Relaxed structures from a DFT study of the C vacancy at the Si core of the basal 30° Shockley partial in SiC (P63mc)

They can include metastable forms and reference structures, such as a clean host or a free molecule. Learned potentials proposed many of the starting structures, and made any amorphous part.

The defect in the perfect supercell (C447Si448, charge +2), relaxed in r2SCAN:
895
Lattice="18.6574 -20.1532 -1.5388 18.6574 20.1532 1.5388 0 0 12.3107" pbc="T T T"
Si 17.753 -17.624 0
C 17.77 -15.743 0
Si 15.987 -15.111 0
Si 21.324 -15.109 0
C 15.993 -13.228 0
C 21.322 -13.229 0
Si 14.213 -12.594 0
Si 19.546 -12.592 0
Si 24.878 -12.594 0
C 14.216 -10.702 0
C 19.546 -10.702 0
C 24.876 -10.702 0
Si 10.662 -10.078 0
Si 15.992 -10.076 0
Si 21.323 -10.075 0
Si 26.653 -10.077 0
C 10.662 -8.189 0
C 15.992 -8.189 0
C 21.322 -8.189 0
C 26.652 -8.189 0
Si 7.11 -7.561 0
Si 12.439 -7.558 0
Si 17.769 -7.556 0
Si 23.099 -7.557 0
Si 28.428 -7.559 0
C 7.107 -5.663 0
C 12.438 -5.663 0
C 17.769 -5.663 0
C 23.099 -5.663 0
C 28.43 -5.664 0
Si 5.336 -5.045 -0.004
Si 10.663 -5.04 0
Si 15.992 -5.039 0
Si 21.322 -5.038 0
Si 26.651 -5.04 0
Si 31.978 -5.044 0
C 5.33 -3.151 0
C 10.661 -3.151 0
C 15.992 -3.151 0
C 21.322 -3.15 0
C 26.653 -3.151 0
C 31.984 -3.152 0
Si 3.564 -2.532 -0.013
Si 8.888 -2.521 0
Si 14.216 -2.519 0
Si 19.545 -2.519 0
Si 24.874 -2.52 0
Si 30.201 -2.521 0
C 3.538 -0.633 -0.003
C 8.883 -0.626 0
C 14.214 -0.625 0
C 19.546 -0.625 0
C 24.877 -0.625 0
C 30.208 -0.626 0
C 35.544 -0.634 0.016
Si 5.352 0.006 0
Si 10.665 -0.001 0
Si 15.993 -0.001 0
Si 21.322 -0.001 0
Si 26.651 -0.001 0
Si 31.976 0.001 0
C 18.666 -18.271 1.526
C 15.104 -15.74 1.539
C 20.434 -15.743 1.539
Si 18.658 -15.109 1.538
C 13.327 -13.228 1.539
C 18.658 -13.229 1.539
C 23.987 -13.228 1.538
Si 16.879 -12.593 1.539
Si 22.212 -12.593 1.539
C 11.55 -10.702 1.539
C 16.881 -10.702 1.539
C 22.211 -10.702 1.539
Si 13.327 -10.077 1.539
Si 18.657 -10.075 1.539
Si 23.988 -10.076 1.539
C 7.996 -8.189 1.539
C 13.327 -8.189 1.539
C 18.657 -8.189 1.539
C 23.987 -8.189 1.539
C 29.318 -8.189 1.539
Si 9.775 -7.559 1.539
Si 15.104 -7.557 1.539
Si 20.434 -7.556 1.539
Si 25.764 -7.557 1.539
C 9.772 -5.663 1.539
C 15.103 -5.663 1.539
C 20.434 -5.663 1.539
C 25.764 -5.663 1.539
C 31.095 -5.664 1.539
Si 7.999 -5.042 1.539
Si 13.328 -5.039 1.539
Si 18.657 -5.038 1.539
Si 23.986 -5.039 1.539
Si 29.315 -5.041 1.539
C 7.995 -3.151 1.539
C 13.326 -3.151 1.539
C 18.657 -3.151 1.539
C 23.988 -3.151 1.539
C 29.318 -3.151 1.539
Si 6.225 -2.524 1.538
Si 11.552 -2.52 1.539
Si 16.881 -2.519 1.539
Si 22.21 -2.519 1.539
Si 27.538 -2.52 1.539
Si 32.861 -2.523 1.539
C 6.217 -0.626 1.539
C 11.549 -0.625 1.539
C 16.88 -0.625 1.539
C 22.211 -0.625 1.539
C 27.542 -0.625 1.539
C 32.873 -0.627 1.539
Si 2.781 0.041 1.539
Si 8.006 0 1.539
Si 13.329 -0.001 1.539
Si 18.658 -0.001 1.539
Si 23.987 -0.001 1.539
Si 29.314 -0.001 1.539
Si 34.63 0.01 1.539
C 2.651 1.883 1.539
C 7.995 1.887 1.539
C 13.326 1.888 1.539
C 18.657 1.888 1.539
C 23.988 1.888 1.539
C 29.319 1.887 1.539
C 34.648 1.887 1.539
Si 4.464 2.527 1.539
Si 9.778 2.52 1.539
Si 15.105 2.518 1.539
Si 20.434 2.518 1.539
Si 25.763 2.519 1.539
Si 31.09 2.521 1.539
C 4.439 4.411 1.539
C 9.772 4.413 1.539
C 15.103 4.414 1.539
C 20.434 4.414 1.539
C 25.765 4.413 1.539
C 31.096 4.413 1.539
Si 7.999 5.04 1.539
Si 13.327 5.037 1.539
Si 18.657 5.035 1.539
Si 23.987 5.036 1.539
Si 29.316 5.038 1.539
C 7.995 6.926 1.539
C 13.326 6.926 1.539
C 18.657 6.926 1.539
C 23.988 6.926 1.539
C 29.319 6.926 1.539
Si 11.55 7.557 1.539
Si 16.88 7.554 1.539
Si 22.211 7.554 1.539
Si 27.541 7.556 1.539
C 11.549 9.452 1.539
C 16.88 9.452 1.539
C 22.212 9.452 1.539
C 27.543 9.451 1.539
Si 13.325 10.073 1.539
Si 18.657 10.069 1.538
Si 23.989 10.072 1.538
C 13.326 11.964 1.539
C 18.657 11.965 1.539
C 23.988 11.965 1.539
Si 15.1 12.59 1.538
Si 20.435 12.583 1.537
C 15.103 14.489 1.539
C 20.435 14.49 1.538
Si 18.657 15.085 1.538
C 18.655 17.016 1.535
Si 16.864 17.621 1.539
Si 20.442 -17.623 1.551
Si 17.758 -17.627 3.093
C 17.771 -15.744 3.075
Si 15.988 -15.112 3.077
Si 21.326 -15.11 3.08
C 15.993 -13.229 3.078
C 21.322 -13.228 3.077
Si 14.214 -12.594 3.078
Si 19.546 -12.593 3.078
Si 24.878 -12.594 3.078
C 14.216 -10.702 3.078
C 19.546 -10.702 3.078
C 24.876 -10.702 3.078
Si 10.662 -10.078 3.078
Si 15.992 -10.076 3.078
Si 21.323 -10.075 3.078
Si 26.653 -10.077 3.078
C 10.662 -8.189 3.078
C 15.992 -8.189 3.078
C 21.322 -8.189 3.078
C 26.652 -8.189 3.078
Si 7.11 -7.561 3.077
Si 12.439 -7.558 3.078
Si 17.769 -7.556 3.078
Si 23.099 -7.557 3.078
Si 28.428 -7.559 3.078
C 7.107 -5.663 3.077
C 12.438 -5.663 3.078
C 17.769 -5.663 3.078
C 23.099 -5.663 3.078
C 28.43 -5.664 3.078
Si 5.336 -5.045 3.08
Si 10.663 -5.04 3.078
Si 15.992 -5.039 3.078
Si 21.322 -5.038 3.078
Si 26.651 -5.04 3.078
Si 31.978 -5.044 3.078
C 5.329 -3.151 3.077
C 10.661 -3.151 3.078
C 15.992 -3.151 3.078
C 21.322 -3.15 3.078
C 26.653 -3.151 3.078
C 31.984 -3.152 3.078
Si 3.563 -2.532 3.09
Si 8.888 -2.521 3.078
Si 14.216 -2.519 3.078
Si 19.545 -2.519 3.078
Si 24.874 -2.52 3.078
Si 30.201 -2.521 3.078
C 3.538 -0.633 3.081
C 8.883 -0.626 3.078
C 14.214 -0.625 3.078
C 19.546 -0.625 3.078
C 24.877 -0.625 3.078
C 30.208 -0.626 3.078
C 35.543 -0.634 3.064
Si 5.352 0.006 3.077
Si 10.665 -0.001 3.078
Si 15.993 -0.001 3.078
Si 21.322 -0.001 3.078
Si 26.651 -0.001 3.078
Si 31.976 0.001 3.078
C 5.329 1.886 3.078
C 10.661 1.887 3.078
C 15.992 1.888 3.078
C 21.323 1.888 3.078
C 26.653 1.887 3.078
C 31.984 1.887 3.078
Si 7.117 2.523 3.079
Si 12.441 2.519 3.078
Si 17.769 2.518 3.078
Si 23.099 2.518 3.078
Si 28.427 2.519 3.078
Si 33.751 2.525 3.079
C 7.106 4.413 3.078
C 12.437 4.414 3.078
C 17.768 4.414 3.078
C 23.1 4.413 3.078
C 28.431 4.413 3.078
Si 5.334 5.042 3.08
Si 10.663 5.038 3.078
Si 15.992 5.036 3.078
Si 21.322 5.035 3.078
Si 26.652 5.037 3.078
Si 31.979 5.04 3.078
C 10.661 6.926 3.078
C 15.992 6.926 3.078
C 21.323 6.926 3.078
C 26.654 6.926 3.078
Si 8.885 7.558 3.078
Si 14.215 7.555 3.078
Si 19.546 7.553 3.078
Si 24.877 7.555 3.077
Si 30.206 7.558 3.078
C 8.884 9.451 3.078
C 14.214 9.452 3.078
C 19.546 9.452 3.078
C 24.877 9.452 3.077
Si 10.661 10.075 3.078
Si 15.99 10.071 3.078
Si 21.323 10.069 3.078
Si 26.655 10.073 3.078
C 15.991 11.964 3.078
C 21.323 11.965 3.077
Si 12.435 12.592 3.078
Si 17.766 12.584 3.078
Si 23.102 12.588 3.077
C 17.767 14.49 3.077
C 23.1 14.494 3.077
Si 15.983 15.104 3.078
Si 21.324 15.085 3.077
C 15.99 17 3.078
C 21.326 17.017 3.077
Si 19.546 17.493 3.077
Si 37.258 0.039 3.173
C 18.66 -18.268 4.616
Si 20.438 -17.627 4.621
C 15.105 -15.741 4.617
C 20.435 -15.74 4.617
Si 18.66 -15.111 4.618
C 13.328 -13.228 4.617
C 18.657 -13.229 4.616
C 23.988 -13.227 4.616
Si 16.88 -12.593 4.617
Si 22.213 -12.593 4.617
C 11.55 -10.702 4.616
C 16.881 -10.702 4.617
C 22.211 -10.702 4.616
Si 13.327 -10.077 4.617
Si 18.657 -10.075 4.617
Si 23.988 -10.076 4.617
C 7.996 -8.189 4.616
C 13.327 -8.189 4.617
C 18.657 -8.189 4.617
C 23.987 -8.189 4.617
C 29.318 -8.189 4.617
Si 9.775 -7.559 4.616
Si 15.104 -7.557 4.617
Si 20.434 -7.556 4.617
Si 25.764 -7.557 4.617
C 9.773 -5.664 4.616
C 15.103 -5.663 4.617
C 20.434 -5.663 4.617
C 25.765 -5.663 4.617
C 31.095 -5.664 4.617
Si 7.999 -5.042 4.617
Si 13.328 -5.039 4.617
Si 18.657 -5.038 4.617
Si 23.986 -5.039 4.617
Si 29.315 -5.041 4.617
C 7.995 -3.151 4.616
C 13.326 -3.151 4.617
C 18.657 -3.151 4.617
C 23.988 -3.151 4.617
C 29.319 -3.151 4.617
Si 6.225 -2.524 4.619
Si 11.552 -2.52 4.617
Si 16.881 -2.519 4.617
Si 22.21 -2.519 4.617
Si 27.539 -2.52 4.617
Si 32.866 -2.524 4.617
C 0.899 -0.633 4.606
C 6.213 -0.627 4.616
C 11.549 -0.625 4.616
C 16.88 -0.625 4.617
C 22.211 -0.625 4.617
C 27.543 -0.625 4.617
C 32.876 -0.627 4.613
Si 2.675 0.011 4.63
Si 8.002 0 4.616
Si 13.328 -0.001 4.617
Si 18.657 -0.001 4.617
Si 23.987 -0.001 4.617
Si 29.315 -0.001 4.617
Si 34.638 0.005 4.632
C 2.667 1.888 4.618
C 7.995 1.887 4.617
C 13.326 1.888 4.616
C 18.657 1.888 4.617
C 23.988 1.888 4.617
C 29.319 1.887 4.617
C 34.651 1.886 4.615
Si 4.45 2.526 4.621
Si 9.777 2.52 4.617
Si 15.104 2.518 4.617
Si 20.434 2.518 4.617
Si 25.763 2.518 4.617
Si 31.09 2.521 4.617
C 4.442 4.413 4.617
C 9.772 4.413 4.616
C 15.103 4.414 4.616
C 20.434 4.414 4.616
C 25.765 4.413 4.617
C 31.096 4.413 4.617
Si 7.999 5.04 4.617
Si 13.327 5.037 4.617
Si 18.657 5.035 4.616
Si 23.987 5.036 4.617
Si 29.316 5.038 4.617
C 7.995 6.926 4.616
C 13.326 6.926 4.617
C 18.657 6.926 4.616
C 23.988 6.926 4.616
C 29.319 6.925 4.617
Si 11.55 7.557 4.617
Si 16.88 7.554 4.617
Si 22.211 7.554 4.616
Si 27.541 7.556 4.617
C 11.549 9.452 4.617
C 16.88 9.452 4.617
C 22.212 9.452 4.616
C 27.543 9.451 4.616
Si 13.325 10.073 4.617
Si 18.657 10.069 4.617
Si 23.989 10.072 4.616
C 13.326 11.964 4.617
C 18.657 11.965 4.616
C 23.988 11.965 4.616
Si 15.1 12.59 4.617
Si 20.435 12.583 4.618
C 15.103 14.489 4.617
C 20.435 14.49 4.617
Si 18.657 15.085 4.616
C 18.655 17.017 4.62
Si 16.864 17.621 4.616
Si 17.764 -17.628 6.156
C 17.77 -15.741 6.156
Si 15.99 -15.111 6.156
Si 21.327 -15.11 6.155
C 15.993 -13.228 6.156
C 21.323 -13.227 6.155
Si 14.214 -12.594 6.156
Si 19.546 -12.593 6.155
Si 24.878 -12.593 6.155
C 14.216 -10.702 6.155
C 19.545 -10.703 6.155
C 24.876 -10.701 6.155
Si 10.662 -10.078 6.155
Si 15.992 -10.076 6.155
Si 21.322 -10.075 6.155
Si 26.653 -10.077 6.155
C 10.662 -8.189 6.155
C 15.992 -8.189 6.155
C 21.322 -8.189 6.155
C 26.653 -8.189 6.155
Si 7.11 -7.561 6.155
Si 12.439 -7.558 6.155
Si 17.769 -7.556 6.155
Si 23.099 -7.557 6.155
Si 28.429 -7.559 6.156
C 7.108 -5.664 6.155
C 12.438 -5.663 6.155
C 17.769 -5.663 6.155
C 23.099 -5.663 6.155
C 28.43 -5.664 6.156
Si 5.335 -5.045 6.156
Si 10.663 -5.04 6.155
Si 15.992 -5.039 6.155
Si 21.322 -5.038 6.155
Si 26.651 -5.04 6.156
Si 31.98 -5.043 6.155
C 5.331 -3.152 6.155
C 10.661 -3.151 6.155
C 15.992 -3.151 6.155
C 21.322 -3.15 6.155
C 26.653 -3.151 6.156
C 31.985 -3.152 6.155
Si 3.561 -2.524 6.16
Si 8.888 -2.521 6.155
Si 14.216 -2.519 6.155
Si 19.545 -2.519 6.155
Si 24.875 -2.52 6.156
Si 30.203 -2.521 6.155
C 3.553 -0.627 6.155
C 8.881 -0.626 6.155
C 14.214 -0.625 6.155
C 19.546 -0.625 6.155
C 24.877 -0.625 6.156
C 30.21 -0.626 6.155
C 35.54 -0.627 6.155
Si 5.336 0.001 6.158
Si 10.664 -0.001 6.155
Si 15.993 -0.001 6.155
Si 21.322 -0.001 6.155
Si 26.652 -0.001 6.156
Si 31.979 0 6.157
Si 37.304 0.006 6.169
C 5.331 1.887 6.156
C 10.66 1.887 6.155
C 15.991 1.888 6.155
C 21.323 1.888 6.155
C 26.654 1.887 6.155
C 31.985 1.886 6.155
Si 7.113 2.522 6.156
Si 12.44 2.519 6.155
Si 17.769 2.518 6.155
Si 23.099 2.518 6.155
Si 28.427 2.519 6.156
Si 33.754 2.523 6.159
C 7.107 4.413 6.155
C 12.437 4.413 6.155
C 17.768 4.414 6.155
C 23.1 4.413 6.155
C 28.431 4.413 6.156
Si 5.335 5.042 6.157
Si 10.663 5.038 6.155
Si 15.992 5.036 6.155
Si 21.322 5.035 6.155
Si 26.652 5.037 6.155
Si 31.981 5.04 6.156
C 10.661 6.926 6.155
C 15.992 6.926 6.155
C 21.323 6.926 6.155
C 26.654 6.926 6.155
Si 8.885 7.558 6.155
Si 14.215 7.555 6.155
Si 19.546 7.554 6.155
Si 24.877 7.555 6.155
Si 30.206 7.558 6.155
C 8.884 9.452 6.155
C 14.215 9.452 6.155
C 19.546 9.452 6.155
C 24.877 9.452 6.155
Si 10.66 10.075 6.155
Si 15.991 10.071 6.156
Si 21.323 10.07 6.156
Si 26.655 10.073 6.155
C 15.992 11.965 6.155
C 21.323 11.964 6.155
Si 12.436 12.593 6.156
Si 17.767 12.587 6.156
Si 23.102 12.589 6.156
C 17.769 14.494 6.155
C 23.1 14.489 6.155
Si 15.986 15.107 6.156
Si 21.328 15.103 6.16
C 15.993 17.002 6.155
C 21.324 17 6.157
Si 19.555 17.621 6.167
C 18.66 -18.268 7.695
Si 20.438 -17.627 7.69
C 15.105 -15.741 7.695
C 20.435 -15.74 7.694
Si 18.66 -15.111 7.693
C 13.328 -13.228 7.694
C 18.657 -13.229 7.695
C 23.988 -13.227 7.694
Si 16.88 -12.593 7.694
Si 22.213 -12.592 7.694
C 11.55 -10.702 7.694
C 16.881 -10.702 7.694
C 22.211 -10.702 7.694
Si 13.327 -10.077 7.694
Si 18.657 -10.075 7.694
Si 23.988 -10.076 7.694
C 7.997 -8.19 7.694
C 13.327 -8.189 7.694
C 18.657 -8.189 7.694
C 23.987 -8.189 7.694
C 29.318 -8.189 7.694
Si 9.775 -7.559 7.694
Si 15.104 -7.557 7.694
Si 20.434 -7.556 7.694
Si 25.764 -7.557 7.694
C 9.773 -5.664 7.694
C 15.103 -5.663 7.694
C 20.434 -5.663 7.694
C 25.765 -5.663 7.694
C 31.096 -5.664 7.694
Si 7.999 -5.042 7.694
Si 13.328 -5.039 7.694
Si 18.657 -5.038 7.694
Si 23.986 -5.039 7.694
Si 29.316 -5.041 7.694
C 7.996 -3.152 7.694
C 13.326 -3.151 7.694
C 18.657 -3.151 7.694
C 23.988 -3.151 7.694
C 29.32 -3.151 7.694
Si 6.225 -2.522 7.694
Si 11.551 -2.52 7.694
Si 16.881 -2.519 7.694
Si 22.21 -2.519 7.694
Si 27.539 -2.52 7.694
Si 32.868 -2.522 7.694
C 0.893 -0.629 7.694
C 6.218 -0.626 7.694
C 11.547 -0.625 7.694
C 16.88 -0.625 7.694
C 22.211 -0.625 7.694
C 27.544 -0.625 7.694
C 32.874 -0.626 7.695
Si 2.671 0.003 7.694
Si 8 0 7.694
Si 13.328 -0.001 7.694
Si 18.657 -0.001 7.694
Si 23.987 -0.001 7.694
Si 29.317 -0.001 7.694
Si 34.641 0.001 7.695
C 2.666 1.887 7.694
C 7.996 1.887 7.694
C 13.326 1.888 7.694
C 18.657 1.888 7.694
C 23.988 1.888 7.694
C 29.32 1.887 7.694
C 34.651 1.886 7.695
Si 4.447 2.524 7.694
Si 9.776 2.52 7.694
Si 15.104 2.518 7.694
Si 20.434 2.518 7.694
Si 25.763 2.519 7.694
Si 31.091 2.52 7.695
C 4.443 4.414 7.694
C 9.772 4.413 7.694
C 15.103 4.414 7.694
C 20.434 4.414 7.694
C 25.765 4.413 7.694
C 31.097 4.412 7.695
Si 7.999 5.04 7.694
Si 13.327 5.037 7.694
Si 18.657 5.035 7.694
Si 23.987 5.036 7.694
Si 29.317 5.038 7.694
C 7.995 6.926 7.694
C 13.326 6.926 7.694
C 18.657 6.926 7.694
C 23.988 6.926 7.694
C 29.32 6.925 7.694
Si 11.55 7.557 7.694
Si 16.88 7.554 7.694
Si 22.211 7.554 7.694
Si 27.541 7.556 7.694
C 11.549 9.452 7.694
C 16.88 9.452 7.694
C 22.212 9.452 7.694
C 27.543 9.451 7.694
Si 13.326 10.073 7.694
Si 18.657 10.071 7.694
Si 23.989 10.072 7.694
C 13.326 11.964 7.694
C 18.657 11.965 7.694
C 23.989 11.963 7.694
Si 15.101 12.591 7.695
Si 20.435 12.588 7.695
C 15.104 14.49 7.694
C 20.435 14.489 7.694
Si 18.659 15.106 7.697
C 18.658 17.002 7.694
Si 16.878 17.628 7.696
Si 17.759 -17.627 9.219
C 17.771 -15.744 9.236
Si 15.988 -15.112 9.234
Si 21.326 -15.109 9.231
C 15.993 -13.229 9.233
C 21.322 -13.228 9.233
Si 14.214 -12.594 9.233
Si 19.546 -12.593 9.233
Si 24.878 -12.594 9.233
C 14.216 -10.702 9.233
C 19.546 -10.702 9.233
C 24.876 -10.702 9.233
Si 10.662 -10.078 9.233
Si 15.992 -10.076 9.233
Si 21.323 -10.075 9.233
Si 26.653 -10.077 9.233
C 10.662 -8.189 9.233
C 15.992 -8.189 9.233
C 21.322 -8.189 9.233
C 26.653 -8.189 9.233
Si 7.11 -7.561 9.233
Si 12.439 -7.558 9.233
Si 17.769 -7.556 9.233
Si 23.099 -7.557 9.233
Si 28.428 -7.559 9.233
C 7.108 -5.664 9.233
C 12.438 -5.663 9.233
C 17.769 -5.663 9.233
C 23.099 -5.663 9.233
C 28.43 -5.664 9.233
Si 5.335 -5.045 9.231
Si 10.663 -5.04 9.233
Si 15.992 -5.039 9.233
Si 21.322 -5.038 9.233
Si 26.651 -5.04 9.233
Si 31.98 -5.043 9.233
C 5.331 -3.152 9.232
C 10.661 -3.151 9.233
C 15.992 -3.151 9.233
C 21.322 -3.15 9.233
C 26.653 -3.151 9.233
C 31.985 -3.152 9.233
Si 3.562 -2.524 9.228
Si 8.888 -2.521 9.232
Si 14.216 -2.519 9.233
Si 19.545 -2.519 9.233
Si 24.875 -2.52 9.233
Si 30.203 -2.521 9.233
C 3.553 -0.627 9.233
C 8.881 -0.626 9.233
C 14.214 -0.625 9.233
C 19.546 -0.625 9.233
C 24.877 -0.625 9.233
C 30.21 -0.626 9.234
C 35.54 -0.627 9.235
Si 5.336 0.001 9.23
Si 10.664 -0.001 9.233
Si 15.993 -0.001 9.233
Si 21.322 -0.001 9.233
Si 26.652 -0.001 9.233
Si 31.98 0 9.232
Si 37.304 0.006 9.221
C 5.331 1.887 9.233
C 10.66 1.887 9.233
C 15.991 1.888 9.233
C 21.323 1.888 9.233
C 26.654 1.887 9.233
C 31.985 1.886 9.234
Si 7.113 2.522 9.232
Si 12.44 2.519 9.233
Si 17.769 2.518 9.233
Si 23.099 2.518 9.233
Si 28.427 2.519 9.233
Si 33.754 2.523 9.231
C 7.107 4.413 9.233
C 12.437 4.414 9.233
C 17.768 4.414 9.233
C 23.1 4.414 9.233
C 28.431 4.413 9.233
Si 5.335 5.042 9.232
Si 10.663 5.038 9.233
Si 15.992 5.036 9.233
Si 21.322 5.036 9.233
Si 26.652 5.037 9.233
Si 31.981 5.04 9.233
C 10.661 6.926 9.233
C 15.992 6.926 9.233
C 21.323 6.926 9.233
C 26.654 6.926 9.233
Si 8.885 7.558 9.233
Si 14.215 7.556 9.233
Si 19.546 7.554 9.233
Si 24.877 7.555 9.233
Si 30.206 7.558 9.233
C 8.884 9.452 9.233
C 14.215 9.452 9.233
C 19.546 9.452 9.233
C 24.877 9.451 9.233
Si 10.661 10.075 9.233
Si 15.991 10.072 9.233
Si 21.323 10.071 9.233
Si 26.655 10.073 9.233
C 15.992 11.965 9.233
C 21.323 11.964 9.233
Si 12.436 12.593 9.233
Si 17.767 12.59 9.233
Si 23.102 12.59 9.232
C 17.769 14.49 9.233
C 23.1 14.489 9.233
Si 15.989 15.109 9.233
Si 21.327 15.106 9.233
C 15.993 17.002 9.233
C 21.324 17.001 9.233
Si 19.55 17.626 9.233
C 18.666 -18.271 10.786
Si 20.442 -17.623 10.76
C 15.104 -15.74 10.772
C 20.434 -15.743 10.772
Si 18.658 -15.109 10.773
C 13.327 -13.228 10.772
C 18.658 -13.229 10.772
C 23.987 -13.228 10.773
Si 16.879 -12.593 10.772
Si 22.212 -12.593 10.772
C 11.55 -10.702 10.772
C 16.881 -10.702 10.772
C 22.211 -10.702 10.772
Si 13.327 -10.077 10.772
Si 18.657 -10.075 10.772
Si 23.988 -10.076 10.772
C 7.996 -8.189 10.772
C 13.327 -8.189 10.772
C 18.657 -8.189 10.772
C 23.987 -8.189 10.772
C 29.318 -8.189 10.772
Si 9.775 -7.559 10.772
Si 15.104 -7.557 10.772
Si 20.434 -7.556 10.772
Si 25.764 -7.557 10.772
C 9.773 -5.664 10.772
C 15.103 -5.663 10.772
C 20.434 -5.663 10.772
C 25.764 -5.663 10.772
C 31.095 -5.664 10.772
Si 7.999 -5.042 10.771
Si 13.328 -5.039 10.772
Si 18.657 -5.038 10.772
Si 23.986 -5.039 10.772
Si 29.315 -5.041 10.772
C 7.995 -3.151 10.772
C 13.326 -3.151 10.772
C 18.657 -3.151 10.772
C 23.988 -3.151 10.772
C 29.319 -3.151 10.772
Si 6.225 -2.524 10.769
Si 11.552 -2.52 10.772
Si 16.881 -2.519 10.772
Si 22.21 -2.519 10.772
Si 27.539 -2.52 10.772
Si 32.866 -2.524 10.772
C 0.899 -0.633 10.783
C 6.213 -0.627 10.772
C 11.549 -0.625 10.772
C 16.88 -0.625 10.772
C 22.211 -0.625 10.772
C 27.543 -0.625 10.772
C 32.876 -0.627 10.776
Si 2.675 0.011 10.758
Si 8.002 0 10.772
Si 13.328 -0.001 10.772
Si 18.657 -0.001 10.772
Si 23.987 -0.001 10.772
Si 29.315 -0.001 10.772
Si 34.639 0.005 10.759
C 2.667 1.888 10.771
C 7.995 1.887 10.772
C 13.326 1.888 10.772
C 18.657 1.888 10.772
C 23.988 1.888 10.772
C 29.319 1.887 10.772
C 34.651 1.886 10.774
Si 4.45 2.526 10.767
Si 9.777 2.52 10.772
Si 15.104 2.518 10.772
Si 20.434 2.518 10.772
Si 25.763 2.519 10.772
Si 31.09 2.521 10.772
C 4.442 4.413 10.771
C 9.772 4.413 10.772
C 15.103 4.414 10.772
C 20.434 4.414 10.772
C 25.765 4.413 10.772
C 31.096 4.413 10.772
Si 7.999 5.04 10.771
Si 13.327 5.037 10.772
Si 18.657 5.035 10.772
Si 23.987 5.036 10.772
Si 29.316 5.038 10.772
C 7.995 6.926 10.772
C 13.326 6.926 10.772
C 18.657 6.926 10.772
C 23.988 6.926 10.772
C 29.319 6.925 10.772
Si 11.55 7.557 10.772
Si 16.88 7.554 10.772
Si 22.211 7.554 10.771
Si 27.541 7.556 10.772
C 11.549 9.452 10.772
C 16.88 9.452 10.772
C 22.212 9.452 10.771
C 27.543 9.451 10.772
Si 13.326 10.073 10.772
Si 18.657 10.071 10.772
Si 23.989 10.072 10.771
C 13.326 11.964 10.772
C 18.657 11.965 10.772
C 23.989 11.963 10.771
Si 15.101 12.591 10.771
Si 20.435 12.588 10.771
C 15.104 14.49 10.772
C 20.435 14.489 10.771
Si 18.659 15.106 10.769
C 18.659 17.002 10.772
Si 16.878 17.628 10.771
Si 37.261 0.036 12.22
C 5.329 1.886 12.31
C 10.661 1.887 12.311
C 15.992 1.888 12.311
C 21.323 1.888 12.311
C 26.653 1.887 12.311
C 31.984 1.887 12.311
Si 7.117 2.523 12.31
Si 12.441 2.519 12.311
Si 17.769 2.518 12.311
Si 23.099 2.518 12.311
Si 28.427 2.519 12.311
Si 33.751 2.525 12.31
C 7.106 4.413 12.311
C 12.437 4.414 12.311
C 17.769 4.414 12.311
C 23.1 4.413 12.311
C 28.431 4.413 12.311
Si 5.334 5.042 12.308
Si 10.663 5.038 12.311
Si 15.992 5.036 12.311
Si 21.322 5.035 12.311
Si 26.652 5.037 12.311
Si 31.979 5.04 12.311
C 10.661 6.926 12.311
C 15.992 6.926 12.311
C 21.323 6.926 12.31
C 26.654 6.926 12.311
Si 8.885 7.558 12.311
Si 14.215 7.555 12.311
Si 19.546 7.554 12.31
Si 24.876 7.555 12.31
Si 30.206 7.558 12.311
C 8.884 9.452 12.311
C 14.215 9.452 12.311
C 19.546 9.452 12.31
C 24.877 9.452 12.31
Si 10.661 10.075 12.311
Si 15.991 10.071 12.31
Si 21.323 10.07 12.31
Si 26.655 10.073 12.31
C 15.992 11.965 12.311
C 21.323 11.964 12.31
Si 12.436 12.593 12.31
Si 17.767 12.587 12.31
Si 23.102 12.589 12.309
C 17.769 14.494 12.31
C 23.1 14.489 12.31
Si 15.986 15.107 12.31
Si 21.328 15.103 12.305
C 15.993 17.002 12.311
C 21.324 17 12.309
Si 19.555 17.621 12.298
